Relaxed crystal structures

TaCuB4 (P6/mmm), relaxed in r2SCAN:
{"group": "P6/mmm", "cell": {"a": 3.013, "c": 6.914}, "sites": [["Ta", "1a", 0, 0, 0], ["Cu", "1b", 0, 0, 0.5], ["B", "4h", "1/3", "2/3", 0.244]]}

MoCuBeB2 (I-4m2), relaxed in r2SCAN:
{"group": "I-4m2", "cell": {"a": 3.155, "c": 8.98}, "sites": [["Mo", "2a", 0, 0, 0], ["Be", "2c", 0, 0.5, 0.25], ["Cu", "2d", 0, 0.5, 0.75], ["B", "4e", 0, 0, 0.4045]]}

NbBeZnB2 (I-4m2), relaxed in r2SCAN:
{"group": "I-4m2", "cell": {"a": 3.291, "c": 9.06}, "sites": [["Nb", "2a", 0, 0, 0], ["Be", "2c", 0, 0.5, 0.25], ["Zn", "2d", 0, 0.5, 0.75], ["B", "4e", 0, 0, 0.4063]]}

LiMoBeB2 (I-4m2), relaxed in r2SCAN:
{"group": "I-4m2", "cell": {"a": 3.115, "c": 8.944}, "sites": [["Mo", "2a", 0, 0, 0], ["Be", "2c", 0, 0.5, 0.25], ["Li", "2d", 0, 0.5, 0.75], ["B", "4e", 0, 0, 0.4046]]}
